Relaxed structures from a DFT study of these cases:
- Nb (Im-3m)
- pseudomorphic Nb on bare MgO(100)

They can include metastable forms and reference structures, such as a clean host or a free molecule. Learned potentials proposed many of the starting structures, and made any amorphous part.

Whole layers (Mg3NbO3, net moment 0.5 μB), relaxed in r2SCAN+rVV10 with the first 2 atoms held:
7
Lattice="2.9664 0 0 0 2.9664 0 0 0 26.2" pbc="T T F"
O 0 0 2
Mg 1.483 1.483 2.04
Mg 0 0 4.114
O 1.483 1.483 4.126
O 0 0 6.2
Mg 1.483 1.483 6.247
Nb 0 0 8.431

Whole layers (Mg3NbO3, net moment 2.6 μB), relaxed in r2SCAN+rVV10 with the first 2 atoms held:
7
Lattice="2.9664 0 0 0 2.9664 0 0 0 26.2" pbc="T T F"
O 0 0 2
Mg 1.483 1.483 2.04
Mg 0 0 4.12
O 1.483 1.483 4.123
O 0 0 6.234
Mg 1.483 1.483 6.216
Nb 1.483 1.483 9.677

Whole layers (Mg3NbO3, net moment 0.5 μB), relaxed in r2SCAN+rVV10 with the first 2 atoms held:
7
Lattice="2.9664 0 0 0 2.9664 0 0 0 26.2" pbc="T T F"
O 0 0 2
Mg 1.483 1.483 2.04
Mg 0 0 4.116
O 1.483 1.483 4.122
O 0 0 6.233
Mg 1.483 1.483 6.218
Nb 1.483 0 8.817

Whole layers (Mg3NbO3, net moment 0.2 μB), relaxed in PBEsol with the first 2 atoms held:
7
Lattice="2.9664 0 0 0 2.9664 0 0 0 26.2" pbc="T T F"
O 0 0 2
Mg 1.483 1.483 2.04
Mg 0 0 4.127
O 1.483 1.483 4.142
O 0 0 6.23
Mg 1.483 1.483 6.28
Nb 0 0 8.434

Whole layers (Mg3NbO3), relaxed in rev-vdW-DF2 with the first 2 atoms held:
7
Lattice="2.9664 0 0 0 2.9664 0 0 0 26.2" pbc="T T F"
O 0 0 2
Mg 1.483 1.483 2.04
Mg 0 0 4.142
O 1.483 1.483 4.159
O 0 0 6.262
Mg 1.483 1.483 6.306
Nb 0 0 8.502

Whole layers (Mg3Nb2O3, net moment 0.3 μB), relaxed in r2SCAN+rVV10 with the first 2 atoms held:
8
Lattice="2.9664 0 0 0 2.9664 0 0 0 26.2" pbc="T T F"
O 0 0 2
Mg 1.483 1.483 2.04
Mg 0 0 4.115
O 1.483 1.483 4.126
O 0 0 6.209
Mg 1.483 1.483 6.239
Nb 0 0 8.554
Nb 1.483 1.483 10.698

Whole layers (Mg3Nb2O3, net moment 0.5 μB), relaxed in r2SCAN+rVV10 with the first 2 atoms held:
8
Lattice="2.9664 0 0 0 2.9664 0 0 0 26.2" pbc="T T F"
O 0 0 2
Mg 1.483 1.483 2.04
Mg 0 0 4.118
O 1.483 1.483 4.124
O 0 0 6.234
Mg 1.483 1.483 6.221
Nb 1.483 0 9.141
Nb 0 1.483 11.17

Whole layers (Mg3Nb2O3), relaxed in r2SCAN+rVV10 with the first 2 atoms held:
8
Lattice="2.9664 0 0 0 2.9664 0 0 0 26.2" pbc="T T F"
O 0 0 2
Mg 1.483 1.483 2.04
Mg 0 0 4.12
O 1.483 1.483 4.122
O 0 0 6.238
Mg 1.483 1.483 6.21
Nb 1.483 1.483 10.164
Nb 0 0 12.166

Whole layers (Mg3Nb2O3), relaxed in r2SCAN+rVV10 with the first 2 atoms held:
8
Lattice="2.9664 0 0 0 2.9664 0 0 0 26.2" pbc="T T F"
O 0 0 2
Mg 1.483 1.483 2.04
Mg 0 0 4.115
O 1.483 1.483 4.126
Mg 1.487 1.486 6.237
O 0 2.966 6.209
Nb 0.052 0.05 8.595
Nb 1.918 1.913 10.553

Whole layers (Mg3Nb2O3), relaxed in PBEsol with the first 2 atoms held:
8
Lattice="2.9664 0 0 0 2.9664 0 0 0 26.2" pbc="T T F"
O 0 0 2
Mg 1.483 1.483 2.04
Mg 0 0 4.127
O 1.483 1.483 4.142
O 2.966 2.966 6.239
Mg 1.487 1.487 6.268
Nb 0.055 0.054 8.608
Nb 1.904 1.902 10.515

Whole layers (Mg3Nb2O3), relaxed in rev-vdW-DF2 with the first 2 atoms held:
8
Lattice="2.9664 0 0 0 2.9664 0 0 0 26.2" pbc="T T F"
O 0 0 2
Mg 1.483 1.483 2.04
Mg 0 0 4.142
O 1.483 1.483 4.16
O 2.966 0 6.271
Mg 1.486 1.486 6.298
Nb 0.048 0.048 8.673
Nb 1.9 1.901 10.625

Whole layers (Mg3Nb3O3), relaxed in r2SCAN+rVV10 with the first 2 atoms held:
9
Lattice="2.9664 0 0 0 2.9664 0 0 0 26.2" pbc="T T F"
O 0 0 2
Mg 1.483 1.483 2.04
Mg 0 0 4.114
O 1.483 1.483 4.126
O 0 0 6.205
Mg 1.483 1.483 6.241
Nb 0 0 8.499
Nb 1.483 1.483 10.785
Nb 0 0 12.873

Whole layers (Mg3Nb3O3, net moment 0.2 μB), relaxed in r2SCAN+rVV10 with the first 2 atoms held:
9
Lattice="2.9664 0 0 0 2.9664 0 0 0 26.2" pbc="T T F"
O 0 0 2
Mg 1.483 1.483 2.04
Mg 0 0 4.119
O 1.483 1.483 4.124
O 0 0 6.238
Mg 1.483 1.483 6.218
Nb 1.483 0 8.892
Nb 0 1.483 11.08
Nb 1.483 0 13.21

Whole layers (Mg3Nb3O3), relaxed in r2SCAN+rVV10 with the first 2 atoms held:
9
Lattice="2.9664 0 0 0 2.9664 0 0 0 26.2" pbc="T T F"
O 0 0 2
Mg 1.483 1.483 2.04
Mg 0 0 4.12
O 1.483 1.483 4.122
O 0 0 6.239
Mg 1.483 1.483 6.21
Nb 1.483 1.483 10.174
Nb 0 0 12.308
Nb 1.483 1.483 14.447

Whole layers (Mg3Nb3O3), relaxed in r2SCAN+rVV10 with the first 2 atoms held:
9
Lattice="2.9664 0 0 0 2.9664 0 0 0 26.2" pbc="T T F"
O 0 0 2
Mg 1.483 1.483 2.04
Mg 0.001 0.001 4.115
O 1.484 1.484 4.127
O 0.001 0.002 6.207
Mg 1.486 1.486 6.241
Nb 0.025 0.025 8.524
Nb 1.756 1.758 10.684
Nb 0.619 0.622 12.636

Whole layers (Mg3Nb3O3), relaxed in PBEsol with the first 2 atoms held:
9
Lattice="2.9664 0 0 0 2.9664 0 0 0 26.2" pbc="T T F"
O 0 0 2
Mg 1.483 1.483 2.04
Mg 0 0 4.127
O 1.483 1.483 4.141
O 0 0.001 6.234
Mg 1.485 1.486 6.273
Nb 0.026 0.027 8.53
Nb 1.773 1.775 10.626
Nb 0.634 0.638 12.535

Whole layers (Mg3Nb3O3), relaxed in rev-vdW-DF2 with the first 2 atoms held:
9
Lattice="2.9664 0 0 0 2.9664 0 0 0 26.2" pbc="T T F"
O 0 0 2
Mg 1.483 1.483 2.04
Mg 2.966 2.966 4.142
O 1.482 1.483 4.158
Mg 1.483 1.484 6.3
O 2.965 2.966 6.265
Nb 0.022 0.023 8.59
Nb 1.763 1.767 10.746
Nb 0.633 0.637 12.703
